Relaxed structures from a DFT study of a neutral In atom on Al's site in H-covered AlN(0001); H on three top atoms in four

They can include metastable forms, forms that only their symmetry keeps from distorting, and reference structures, such as a clean host or a free molecule. Many lattices were held, and may come from another functional. Learned potentials proposed many of the starting structures, and made any amorphous part.

A slab (59 Al, 3 B, 9 F, 18 H, 1 In and 60 N atoms), relaxed in r2SCAN+rVV10 with the first 45 atoms held:
150
Lattice="10.7519 0 0 -5.3759 9.3114 0 0 0 27.5" pbc="T T F"
F 0.502 0.077 6
F 2.504 1.078 6
F 7.746 1.948 6
F 5.878 3.181 6
F 7.88 4.182 6
F 2.37 5.052 6
F 0.502 6.285 6
F 2.504 7.286 6
F -3.006 8.156 6
B 1.792 0 6.457
B 7.168 3.104 6.457
B 1.792 6.208 6.457
H 7.168 0 6.987
H -0.896 1.552 6.987
H 4.48 1.552 6.987
H 1.792 3.104 6.987
H -0.896 4.656 6.987
H 4.48 4.656 6.987
H -3.584 6.208 6.987
H -0.896 7.76 6.987
H 4.48 7.76 6.987
N 1.792 0 7.997
N 7.168 0 7.997
N -0.896 1.552 7.997
N 4.48 1.552 7.997
N 1.792 3.104 7.997
N 7.168 3.104 7.997
N -0.896 4.656 7.997
N 4.48 4.656 7.997
N -3.584 6.208 7.997
N 1.792 6.208 7.997
N -0.896 7.76 7.997
N 4.48 7.76 7.997
Al 3.584 0 8.585
Al 8.96 0 8.585
Al 0.896 1.552 8.585
Al 6.272 1.552 8.585
Al -1.792 3.104 8.585
Al 3.584 3.104 8.585
Al 0.896 4.656 8.585
Al 6.272 4.656 8.585
Al -1.792 6.208 8.585
Al 3.584 6.208 8.585
Al -4.48 7.76 8.585
Al 0.896 7.76 8.585
N 3.592 0.001 10.469
N 8.961 0 10.464
N 6.266 1.547 10.471
N 0.892 1.559 10.471
N -1.785 3.104 10.468
N 3.585 3.104 10.464
N 0.893 4.649 10.471
N 6.266 4.66 10.471
N -1.791 6.207 10.464
N 3.592 6.207 10.469
N 0.892 7.765 10.471
N 6.268 7.754 10.47
Al 1.794 0.001 11.076
Al 7.165 0.001 11.088
Al -0.895 1.556 11.092
Al 4.479 1.551 11.097
Al 1.792 3.104 11.093
Al 7.169 3.104 11.077
Al -0.895 4.652 11.092
Al 4.478 4.657 11.097
Al 1.795 6.207 11.076
Al 7.165 6.206 11.088
Al -0.897 7.764 11.092
Al 4.479 7.755 11.092
N 1.797 0.001 12.963
N 7.167 0.002 12.961
N -0.897 1.556 12.971
N 4.475 1.552 12.977
N 1.797 3.104 12.969
N 7.171 3.104 12.966
N -0.897 4.652 12.97
N 4.475 4.655 12.977
N 1.797 6.207 12.963
N 7.167 6.205 12.961
N -0.9 7.763 12.971
N 4.476 7.756 12.971
Al 3.583 0.002 13.602
Al 8.956 0.001 13.573
Al 0.899 1.554 13.578
Al 6.271 1.552 13.579
Al 3.582 3.104 13.602
Al 8.958 3.104 13.597
Al 0.899 4.654 13.577
Al 6.27 4.656 13.579
Al -1.795 6.206 13.572
Al 3.583 6.206 13.602
Al -4.477 7.758 13.569
Al 0.899 7.76 13.569
N 8.957 0.003 15.442
N -1.795 6.204 15.442
N -4.477 7.758 15.442
N 0.898 7.761 15.442
N 0.897 1.553 15.452
N 6.27 1.55 15.453
N -1.792 3.103 15.499
N 3.584 3.103 15.482
N 0.897 4.654 15.451
N 6.27 4.657 15.453
N 3.585 6.208 15.503
N -1.792 9.31 15.503
Al 9.869 1.526 16.067
Al 4.495 1.576 16.103
Al 1.792 3.104 16.122
Al 7.137 3.103 16.065
Al 4.495 4.631 16.103
Al -0.882 4.681 16.065
Al -3.583 6.208 16.093
Al 1.763 6.209 16.063
Al -0.879 7.727 16.057
Al 4.497 7.791 16.057
Al -3.613 9.31 16.065
Al 1.793 9.31 16.093
N -3.569 6.221 17.947
N -0.883 7.719 17.943
N 4.493 7.8 17.943
N 1.807 9.297 17.947
N 4.538 1.471 17.98
N 9.843 1.535 17.96
N 1.682 3.104 17.96
N 7.154 3.103 17.951
N -0.909 4.673 17.959
N 4.539 4.736 17.98
N 1.778 6.213 17.953
N -3.598 9.306 17.954
Al 8.954 3.104 18.219
Al 3.584 6.25 18.214
Al -1.792 9.268 18.215
Al 0.876 1.552 18.649
Al 0.876 4.656 18.649
Al 6.311 1.514 18.655
Al 6.311 4.693 18.655
Al -1.813 6.209 18.661
Al 6.279 7.74 18.655
Al 0.903 7.778 18.654
Al 3.563 9.309 18.661
In 3.551 3.103 19.082
H 0.957 1.538 20.233
H 6.302 1.584 20.238
H 6.302 4.623 20.237
H 0.955 4.67 20.233
H -1.792 6.216 20.242
H 6.259 7.739 20.235
H 0.883 7.778 20.234
H 3.583 9.302 20.242
H 3.628 3.104 20.773

A slab (59 Al, 3 B, 9 F, 18 H, 1 In and 60 N atoms), relaxed in r2SCAN+rVV10 with the first 45 atoms held:
150
Lattice="10.7519 0 0 -5.3759 9.3114 0 0 0 27.5" pbc="T T F"
F 0.502 0.077 6
F 2.504 1.078 6
F 7.746 1.948 6
F 5.878 3.181 6
F 7.88 4.182 6
F 2.37 5.052 6
F 0.502 6.285 6
F 2.504 7.286 6
F -3.006 8.156 6
B 1.792 0 6.457
B 7.168 3.104 6.457
B 1.792 6.208 6.457
H 7.168 0 6.987
H -0.896 1.552 6.987
H 4.48 1.552 6.987
H 1.792 3.104 6.987
H -0.896 4.656 6.987
H 4.48 4.656 6.987
H -3.584 6.208 6.987
H -0.896 7.76 6.987
H 4.48 7.76 6.987
N 1.792 0 7.997
N 7.168 0 7.997
N -0.896 1.552 7.997
N 4.48 1.552 7.997
N 1.792 3.104 7.997
N 7.168 3.104 7.997
N -0.896 4.656 7.997
N 4.48 4.656 7.997
N -3.584 6.208 7.997
N 1.792 6.208 7.997
N -0.896 7.76 7.997
N 4.48 7.76 7.997
Al 3.584 0 8.585
Al 8.96 0 8.585
Al 0.896 1.552 8.585
Al 6.272 1.552 8.585
Al -1.792 3.104 8.585
Al 3.584 3.104 8.585
Al 0.896 4.656 8.585
Al 6.272 4.656 8.585
Al -1.792 6.208 8.585
Al 3.584 6.208 8.585
Al -4.48 7.76 8.585
Al 0.896 7.76 8.585
N 3.591 0 10.468
N 8.961 0 10.464
N 6.268 1.546 10.471
N 0.892 1.558 10.471
N -1.784 3.104 10.469
N 3.585 3.104 10.464
N 0.892 4.65 10.471
N 6.267 4.661 10.471
N -1.791 6.208 10.464
N 3.592 6.208 10.469
N 0.892 7.765 10.471
N 6.268 7.754 10.471
Al 1.795 0 11.076
Al 7.166 0 11.089
Al 4.48 1.548 11.094
Al -0.896 1.556 11.093
Al 1.791 3.104 11.089
Al 7.17 3.104 11.075
Al -0.896 4.653 11.093
Al 4.479 4.659 11.093
Al 1.794 6.208 11.075
Al 7.166 6.208 11.089
Al -0.896 7.764 11.094
Al 4.48 7.756 11.093
N 1.797 0 12.963
N 7.169 0 12.963
N 4.477 1.549 12.972
N -0.898 1.555 12.973
N 1.794 3.104 12.963
N 7.172 3.104 12.963
N -0.899 4.654 12.973
N 4.477 4.658 12.973
N -3.582 6.208 12.963
N 1.796 6.208 12.963
N -0.899 7.763 12.972
N 4.478 7.757 12.973
Al 3.583 0 13.605
Al 8.957 0 13.579
Al 0.9 1.552 13.577
Al 6.272 1.551 13.576
Al 3.583 3.102 13.582
Al 8.959 3.104 13.596
Al 0.898 4.655 13.573
Al 6.274 4.657 13.573
Al -1.793 6.21 13.582
Al 3.583 6.208 13.597
Al -4.476 7.76 13.577
Al 0.897 7.761 13.576
N 0.897 4.656 15.448
N 6.273 4.656 15.448
N 3.584 0 15.505
N 8.959 0 15.452
N 0.899 1.553 15.45
N 6.272 1.55 15.45
N -1.792 3.104 15.498
N 3.583 3.103 15.453
N -1.793 6.209 15.453
N 3.584 6.208 15.498
N -4.477 7.759 15.45
N 0.896 7.762 15.45
Al 1.773 0 16.087
Al 7.166 0 16.094
Al -0.88 1.526 16.066
Al 4.49 1.569 16.088
Al 1.793 3.103 16.094
Al 7.138 3.103 16.065
Al 4.496 4.63 16.065
Al -0.88 4.682 16.064
Al -3.583 6.208 16.094
Al 1.762 6.209 16.065
Al -0.886 7.743 16.088
Al 4.497 7.786 16.066
N 1.791 3.105 17.95
N -3.584 6.207 17.95
N 1.629 0 17.958
N 7.168 0 17.95
N 9.842 1.545 17.958
N 4.562 1.694 17.959
N 7.169 3.121 17.958
N -0.882 4.647 17.957
N 4.494 4.665 17.957
N 1.793 6.191 17.958
N -0.814 7.618 17.959
N 4.466 7.767 17.958
Al -1.792 3.104 18.22
Al 3.584 6.208 18.22
In 3.585 0 18.691
Al 8.936 0 18.658
Al 0.869 1.59 18.659
Al 6.319 1.558 18.659
Al 3.565 3.148 18.659
Al 0.908 4.636 18.659
Al 6.283 4.676 18.659
Al -1.811 6.163 18.658
Al 6.245 7.722 18.659
Al 0.943 7.754 18.659
H 8.97 0 20.239
H 6.274 1.502 20.244
H 0.942 1.579 20.244
H 3.539 3.083 20.243
H 6.266 4.647 20.24
H 0.89 4.665 20.24
H -1.837 6.229 20.243
H -4.434 7.733 20.244
H 0.898 7.811 20.244

A slab (59 Al, 3 B, 9 F, 18 H, 1 In and 60 N atoms), relaxed in r2SCAN+rVV10 with the first 45 atoms held:
150
Lattice="10.7519 0 0 -5.3759 9.3114 0 0 0 27.5" pbc="T T F"
F 0.502 0.077 6
F 2.504 1.078 6
F 7.746 1.948 6
F 5.878 3.181 6
F 7.88 4.182 6
F 2.37 5.052 6
F 0.502 6.285 6
F 2.504 7.286 6
F -3.006 8.156 6
B 1.792 0 6.457
B 7.168 3.104 6.457
B 1.792 6.208 6.457
H 7.168 0 6.987
H -0.896 1.552 6.987
H 4.48 1.552 6.987
H 1.792 3.104 6.987
H -0.896 4.656 6.987
H 4.48 4.656 6.987
H -3.584 6.208 6.987
H -0.896 7.76 6.987
H 4.48 7.76 6.987
N 1.792 0 7.997
N 7.168 0 7.997
N -0.896 1.552 7.997
N 4.48 1.552 7.997
N 1.792 3.104 7.997
N 7.168 3.104 7.997
N -0.896 4.656 7.997
N 4.48 4.656 7.997
N -3.584 6.208 7.997
N 1.792 6.208 7.997
N -0.896 7.76 7.997
N 4.48 7.76 7.997
Al 3.584 0 8.585
Al 8.96 0 8.585
Al 0.896 1.552 8.585
Al 6.272 1.552 8.585
Al -1.792 3.104 8.585
Al 3.584 3.104 8.585
Al 0.896 4.656 8.585
Al 6.272 4.656 8.585
Al -1.792 6.208 8.585
Al 3.584 6.208 8.585
Al -4.48 7.76 8.585
Al 0.896 7.76 8.585
N 3.591 0.001 10.473
N 8.962 0.001 10.463
N 6.268 1.546 10.474
N 0.889 1.558 10.468
N -1.782 3.104 10.468
N 3.583 3.104 10.467
N 0.891 4.652 10.47
N 6.268 4.663 10.469
N -1.792 6.207 10.463
N 3.589 6.21 10.468
N 0.892 7.764 10.468
N 6.267 7.753 10.469
Al 1.789 0.001 11.074
Al 4.48 1.55 11.101
Al -0.896 1.555 11.098
Al 1.784 3.104 11.088
Al 7.173 3.107 11.072
Al -0.896 4.653 11.095
Al 4.48 4.663 11.089
Al -3.585 6.209 11.091
Al 1.792 6.208 11.08
Al -0.894 7.76 11.091
Al 4.48 7.757 11.095
Al 1.793 9.307 11.088
N 1.785 0 12.957
N 4.478 1.553 12.993
N 9.854 1.553 12.981
N 1.78 3.105 12.96
N 7.179 3.111 12.955
N -0.899 4.654 12.974
N 4.479 4.668 12.965
N -3.582 6.209 12.967
N 1.793 6.208 12.972
N -0.894 7.754 12.967
N 4.477 7.758 12.974
N 1.8 9.301 12.96
Al 6.295 1.55 13.562
Al 0.9 1.552 13.59
Al -1.789 3.105 13.6
Al 3.568 3.122 13.566
Al 0.893 4.657 13.587
Al 6.273 4.656 13.572
Al -1.794 6.206 13.587
Al 3.579 6.213 13.601
Al 0.895 7.762 13.59
Al 6.272 7.758 13.581
Al -1.804 9.296 13.583
Al 3.584 9.309 13.592
N 6.439 1.546 15.415
N 3.493 3.245 15.417
N 0.908 1.55 15.475
N -1.765 3.107 15.505
N 6.267 4.648 15.451
N 0.877 4.674 15.465
N -1.802 6.186 15.461
N 3.571 6.234 15.504
N 6.257 7.741 15.458
N 0.888 7.77 15.475
N -1.87 9.181 15.453
N 3.607 9.305 15.468
Al -0.874 1.526 16.085
Al 1.761 3.132 16.125
Al 7.178 3.116 16.071
Al -0.887 4.68 16.082
Al 4.483 4.672 16.07
Al 1.756 6.215 16.085
Al 7.162 6.2 16.099
Al -0.903 7.712 16.093
Al 4.495 7.78 16.081
Al -3.625 9.282 16.093
Al 1.83 9.301 16.125
In 4.499 1.586 16.223
N 7.164 0.005 17.986
N 9.863 1.537 17.985
N 1.795 3.105 17.986
N 7.148 3.093 17.961
N 4.478 4.634 17.961
N -0.901 4.659 17.973
N 1.772 6.208 17.985
N 7.16 6.196 17.954
N -0.904 7.747 17.985
N 4.484 7.757 17.971
N -3.594 9.299 17.986
Al 8.953 3.096 18.254
Al 3.578 6.199 18.254
N 4.472 1.542 18.383
Al -1.82 9.267 18.435
Al 0.91 1.564 18.679
Al 0.889 4.639 18.688
Al 6.274 4.663 18.654
Al -1.826 6.193 18.672
Al 6.274 7.723 18.673
Al 0.896 7.779 18.68
Al 3.57 9.298 18.686
Al 6.354 1.537 18.812
Al 3.526 3.17 18.812
H 6.251 4.623 20.234
H 0.964 1.549 20.259
H 0.818 4.661 20.264
H -1.831 6.217 20.251
H -4.452 7.732 20.253
H 0.855 7.817 20.261
H 3.628 9.247 20.261
H 6.657 1.613 20.36
H 3.441 3.47 20.359

A slab (59 Al, 3 B, 9 F, 18 H, 1 In and 60 N atoms), relaxed in r2SCAN+rVV10 with the first 45 atoms held:
150
Lattice="10.7519 0 0 -5.3759 9.3114 0 0 0 27.5" pbc="T T F"
F 0.502 0.077 6
F 2.504 1.078 6
F 7.746 1.948 6
F 5.878 3.181 6
F 7.88 4.182 6
F 2.37 5.052 6
F 0.502 6.285 6
F 2.504 7.286 6
F -3.006 8.156 6
B 1.792 0 6.457
B 7.168 3.104 6.457
B 1.792 6.208 6.457
H 7.168 0 6.987
H -0.896 1.552 6.987
H 4.48 1.552 6.987
H 1.792 3.104 6.987
H -0.896 4.656 6.987
H 4.48 4.656 6.987
H -3.584 6.208 6.987
H -0.896 7.76 6.987
H 4.48 7.76 6.987
N 1.792 0 7.997
N 7.168 0 7.997
N -0.896 1.552 7.997
N 4.48 1.552 7.997
N 1.792 3.104 7.997
N 7.168 3.104 7.997
N -0.896 4.656 7.997
N 4.48 4.656 7.997
N -3.584 6.208 7.997
N 1.792 6.208 7.997
N -0.896 7.76 7.997
N 4.48 7.76 7.997
Al 3.584 0 8.585
Al 8.96 0 8.585
Al 0.896 1.552 8.585
Al 6.272 1.552 8.585
Al -1.792 3.104 8.585
Al 3.584 3.104 8.585
Al 0.896 4.656 8.585
Al 6.272 4.656 8.585
Al -1.792 6.208 8.585
Al 3.584 6.208 8.585
Al -4.48 7.76 8.585
Al 0.896 7.76 8.585
N 6.269 1.547 10.47
N 0.892 1.558 10.475
N -1.786 3.104 10.466
N 3.584 3.104 10.468
N 0.892 4.649 10.475
N 6.269 4.661 10.47
N -1.791 6.209 10.463
N 3.593 6.21 10.466
N 0.89 7.766 10.47
N 6.267 7.752 10.47
N -1.783 9.31 10.466
N 3.585 9.31 10.463
Al 7.166 0 11.089
Al 4.482 1.545 11.09
Al 9.851 1.555 11.09
Al 1.79 3.103 11.1
Al 7.17 3.104 11.078
Al -0.9 4.653 11.09
Al 4.482 4.663 11.09
Al 1.796 6.211 11.072
Al 7.166 6.207 11.089
Al -0.896 7.763 11.096
Al 4.48 7.756 11.096
Al -3.58 9.307 11.073
N 7.169 0 12.962
N 4.483 1.541 12.966
N 9.843 1.554 12.966
N 1.793 3.104 12.99
N 7.173 3.104 12.969
N -0.909 4.654 12.966
N 4.483 4.667 12.966
N -3.582 6.208 12.962
N 1.801 6.217 12.956
N -0.899 7.763 12.978
N 4.477 7.757 12.978
N -3.576 9.302 12.956
Al 3.581 0.003 13.603
Al 0.886 1.532 13.564
Al 6.277 1.549 13.578
Al -1.791 3.104 13.603
Al 3.605 3.104 13.569
Al 0.887 4.675 13.564
Al 6.277 4.659 13.578
Al -1.798 6.21 13.584
Al 3.581 6.205 13.603
Al -4.477 7.755 13.579
Al 0.899 7.764 13.579
Al 3.578 9.31 13.584
N 0.815 1.41 15.416
N 3.747 3.105 15.419
N 0.816 4.798 15.416
N 3.578 0.011 15.515
N 6.299 1.545 15.454
N -1.78 3.104 15.515
N 6.299 4.664 15.455
N -1.812 6.227 15.458
N 3.578 6.198 15.515
N 6.266 7.733 15.455
N 0.89 7.787 15.455
N 3.564 9.292 15.458
Al 7.168 0.001 16.106
Al 9.841 1.497 16.089
Al 4.536 1.566 16.089
Al 7.148 3.104 16.071
Al 4.536 4.643 16.09
Al -0.911 4.711 16.089
Al -3.584 6.208 16.106
Al 1.753 6.25 16.091
Al -0.885 7.743 16.071
Al 4.491 7.777 16.072
Al -3.624 9.27 16.091
In 1.792 3.104 16.236
N 1.775 0.003 17.99
N 7.168 0 17.957
N -0.885 1.539 17.989
N 4.487 1.568 17.989
N 7.158 3.104 17.96
N 4.486 4.64 17.99
N -0.885 4.67 17.989
N -3.584 6.208 17.957
N 1.775 6.205 17.991
N -0.891 7.752 17.96
N 4.485 7.768 17.96
Al 3.584 0.001 18.242
Al -1.791 3.105 18.241
Al 3.584 6.207 18.243
N 1.792 3.104 18.325
Al 6.296 1.534 18.678
Al 6.297 4.674 18.677
Al -1.819 6.22 18.676
Al 6.276 7.73 18.678
Al 0.9 7.79 18.677
Al 3.556 9.3 18.677
Al 0.874 1.515 18.809
Al 3.627 3.104 18.809
Al 0.874 4.693 18.81
H 6.326 1.553 20.255
H 6.326 4.655 20.254
H -1.817 6.256 20.254
H 6.244 7.714 20.255
H 0.868 7.806 20.254
H 3.558 9.265 20.254
H 0.774 1.342 20.374
H 3.826 3.104 20.374
H 0.774 4.866 20.374

A slab (59 Al, 3 B, 9 F, 18 H, 1 In and 60 N atoms), relaxed in r2SCAN+rVV10 with the first 45 atoms held:
150
Lattice="10.7519 0 0 -5.3759 9.3114 0 0 0 27.5" pbc="T T F"
F 0.502 0.077 6
F 2.504 1.078 6
F 7.746 1.948 6
F 5.878 3.181 6
F 7.88 4.182 6
F 2.37 5.052 6
F 0.502 6.285 6
F 2.504 7.286 6
F -3.006 8.156 6
B 1.792 0 6.457
B 7.168 3.104 6.457
B 1.792 6.208 6.457
H 7.168 0 6.987
H -0.896 1.552 6.987
H 4.48 1.552 6.987
H 1.792 3.104 6.987
H -0.896 4.656 6.987
H 4.48 4.656 6.987
H -3.584 6.208 6.987
H -0.896 7.76 6.987
H 4.48 7.76 6.987
N 1.792 0 7.997
N 7.168 0 7.997
N -0.896 1.552 7.997
N 4.48 1.552 7.997
N 1.792 3.104 7.997
N 7.168 3.104 7.997
N -0.896 4.656 7.997
N 4.48 4.656 7.997
N -3.584 6.208 7.997
N 1.792 6.208 7.997
N -0.896 7.76 7.997
N 4.48 7.76 7.997
Al 3.584 0 8.585
Al 8.96 0 8.585
Al 0.896 1.552 8.585
Al 6.272 1.552 8.585
Al -1.792 3.104 8.585
Al 3.584 3.104 8.585
Al 0.896 4.656 8.585
Al 6.272 4.656 8.585
Al -1.792 6.208 8.585
Al 3.584 6.208 8.585
Al -4.48 7.76 8.585
Al 0.896 7.76 8.585
N 8.961 0 10.466
N 0.883 1.548 10.464
N 6.281 1.544 10.465
N -1.784 3.104 10.476
N 3.584 3.104 10.487
N 0.883 4.66 10.464
N 6.28 4.664 10.465
N -1.791 6.207 10.465
N 3.587 6.22 10.463
N 0.891 7.765 10.477
N 6.268 7.753 10.477
N -1.789 9.299 10.463
Al 1.793 0.001 11.083
Al 4.496 1.521 11.075
Al 9.85 1.553 11.102
Al 1.758 3.104 11.072
Al 7.169 3.104 11.083
Al -0.901 4.655 11.102
Al 4.496 4.687 11.075
Al -3.581 6.212 11.098
Al 1.794 6.207 11.083
Al -0.895 7.756 11.102
Al 4.481 7.763 11.102
Al 1.795 9.307 11.098
N 4.57 1.388 12.928
N 1.605 3.104 12.921
N 4.571 4.82 12.928
N 1.801 0.01 12.982
N 9.824 1.548 12.988
N 7.16 3.104 12.983
N -0.928 4.66 12.988
N -3.562 6.231 12.979
N 1.801 6.197 12.982
N -0.889 7.732 12.987
N 4.487 7.787 12.987
N 1.813 9.288 12.979
Al 8.957 0 13.606
Al 0.855 1.539 13.602
Al 6.305 1.52 13.599
In 3.581 3.104 13.628
Al 8.95 3.104 13.615
Al 0.855 4.668 13.602
Al 6.306 4.688 13.599
Al -1.794 6.208 13.606
Al 3.593 6.251 13.617
Al -4.473 7.767 13.597
Al 0.903 7.751 13.597
Al -1.784 9.268 13.617
N 3.589 0.003 15.528
N 8.959 0 15.484
N 6.268 1.547 15.482
N 0.897 1.558 15.487
N 8.956 3.103 15.525
N 0.897 4.649 15.487
N 6.269 4.66 15.482
N -1.793 6.207 15.484
N 3.589 6.204 15.527
N -4.476 7.764 15.479
N 0.9 7.754 15.479
N 3.585 3.104 15.715
Al 1.769 0.004 16.11
Al 9.866 1.528 16.107
Al 7.135 3.103 16.101
Al -0.886 4.679 16.106
Al -3.582 6.211 16.134
Al 1.77 6.202 16.11
Al -0.88 7.735 16.103
Al 4.496 7.784 16.103
Al 1.793 9.307 16.134
Al 4.511 1.551 16.171
Al 1.765 3.103 16.202
Al 4.512 4.656 16.172
N 1.779 0.001 18.005
N 9.856 1.542 17.999
N 7.148 3.103 17.991
N -0.895 4.664 17.999
N 1.78 6.205 18.005
N 7.166 6.208 17.987
N -0.891 7.744 17.991
N 4.485 7.774 17.991
N 1.79 9.31 17.986
N 4.493 1.539 18.06
N 1.768 3.103 18.051
N 4.494 4.668 18.06
Al 8.951 3.103 18.27
Al 3.58 6.223 18.312
Al -1.797 9.295 18.311
Al 8.935 -0.001 18.696
Al 6.298 1.53 18.729
Al 0.892 1.56 18.734
Al 3.56 3.103 18.731
Al 0.892 4.646 18.734
Al 6.299 4.676 18.729
Al -1.816 6.208 18.696
Al 6.278 7.738 18.697
Al 0.902 7.779 18.696
H 0.865 1.507 20.311
H 6.359 1.564 20.305
H 3.582 3.104 20.311
H 6.36 4.643 20.306
H 0.865 4.7 20.311
H -1.798 6.232 20.274
H 6.26 7.732 20.275
H 0.884 7.785 20.275
H 3.576 9.286 20.274

A slab (59 Al, 3 B, 9 F, 18 H, 1 In and 60 N atoms), relaxed in r2SCAN+rVV10 with the first 45 atoms held:
150
Lattice="10.7519 0 0 -5.3759 9.3114 0 0 0 27.5" pbc="T T F"
F 0.502 0.077 6
F 2.504 1.078 6
F 7.746 1.948 6
F 5.878 3.181 6
F 7.88 4.182 6
F 2.37 5.052 6
F 0.502 6.285 6
F 2.504 7.286 6
F -3.006 8.156 6
B 1.792 0 6.457
B 7.168 3.104 6.457
B 1.792 6.208 6.457
H 7.168 0 6.987
H -0.896 1.552 6.987
H 4.48 1.552 6.987
H 1.792 3.104 6.987
H -0.896 4.656 6.987
H 4.48 4.656 6.987
H -3.584 6.208 6.987
H -0.896 7.76 6.987
H 4.48 7.76 6.987
N 1.792 0 7.997
N 7.168 0 7.997
N -0.896 1.552 7.997
N 4.48 1.552 7.997
N 1.792 3.104 7.997
N 7.168 3.104 7.997
N -0.896 4.656 7.997
N 4.48 4.656 7.997
N -3.584 6.208 7.997
N 1.792 6.208 7.997
N -0.896 7.76 7.997
N 4.48 7.76 7.997
Al 3.584 0 8.585
Al 8.96 0 8.585
Al 0.896 1.552 8.585
Al 6.272 1.552 8.585
Al -1.792 3.104 8.585
Al 3.584 3.104 8.585
Al 0.896 4.656 8.585
Al 6.272 4.656 8.585
Al -1.792 6.208 8.585
Al 3.584 6.208 8.585
Al -4.48 7.76 8.585
Al 0.896 7.76 8.585
N 3.591 0 10.492
N 8.96 0 10.469
N 6.278 1.547 10.466
N 0.884 1.567 10.465
N -1.785 3.104 10.47
N 3.581 3.114 10.459
N 0.892 4.65 10.476
N 6.267 4.661 10.476
N -1.795 6.198 10.459
N 3.591 6.208 10.47
N 6.26 7.744 10.465
N 0.902 7.764 10.466
Al 1.766 0 11.058
Al 7.165 0 11.097
Al 4.493 1.572 11.079
Al 9.85 1.557 11.1
Al 1.79 3.103 11.097
Al 7.174 3.107 11.082
Al -0.895 4.647 11.1
Al 4.481 4.664 11.1
Al 1.798 6.204 11.082
Al 7.166 6.208 11.097
Al -0.883 7.739 11.08
Al 4.474 7.755 11.1
N 1.619 0 12.922
N 4.564 1.702 12.936
N -0.812 7.61 12.936
N 7.158 0 12.981
N 9.824 1.559 12.984
N 1.798 3.095 12.981
N 7.189 3.126 12.975
N -0.89 4.626 12.984
N 4.486 4.685 12.984
N -3.578 6.217 12.981
N 1.813 6.186 12.975
N 4.448 7.752 12.984
Al 8.948 0 13.6
Al 0.855 1.566 13.597
Al 6.306 1.581 13.598
Al 3.59 3.147 13.602
Al 8.957 3.104 13.614
Al 0.901 4.648 13.595
Al 6.277 4.664 13.595
Al -1.786 6.164 13.602
Al 3.581 6.208 13.614
Al 0.93 7.73 13.598
Al 6.231 7.746 13.597
In 3.58 0 13.686
N 8.951 0 15.479
N 0.894 1.549 15.479
N 6.27 1.555 15.48
N 3.586 3.104 15.482
N 8.958 3.104 15.517
N 0.899 4.649 15.476
N 6.275 4.662 15.476
N -1.79 6.207 15.482
N 3.582 6.207 15.517
N -4.482 7.763 15.479
N 0.894 7.756 15.48
N 3.582 0 15.831
Al 7.161 0 16.14
Al 9.86 1.53 16.102
Al 1.794 3.099 16.139
Al 7.145 3.11 16.103
Al 4.496 4.64 16.102
Al -0.88 4.671 16.102
Al -3.583 6.212 16.139
Al 1.769 6.201 16.103
Al 4.484 7.781 16.102
Al 1.705 0 16.177
Al 4.521 1.625 16.176
Al -0.855 7.686 16.177
N 7.158 0 17.993
N 9.856 1.543 17.989
N 1.794 3.097 17.993
N 7.158 3.107 17.99
N 4.486 4.65 17.989
N -0.89 4.661 17.989
N -3.582 6.214 17.993
N 1.782 6.204 17.99
N 4.48 7.768 17.989
N 1.745 0 18.055
N 4.501 1.59 18.054
N -0.875 7.721 18.055
Al 3.582 0 18.155
Al 8.959 3.104 18.279
Al 3.583 6.207 18.279
Al 8.935 0 18.693
Al 6.295 1.54 18.734
Al 0.892 1.579 18.734
Al 3.561 3.12 18.733
Al 0.906 4.635 18.695
Al 6.282 4.676 18.695
Al -1.815 6.191 18.734
Al 6.268 7.732 18.734
Al 0.92 7.771 18.734
H 8.976 0.001 20.27
H 0.836 1.629 20.31
H 6.365 1.564 20.31
H 3.546 3.194 20.31
H 6.261 4.642 20.272
H 0.886 4.67 20.272
H -1.83 6.117 20.31
H 0.99 7.747 20.31
H 6.213 7.683 20.311
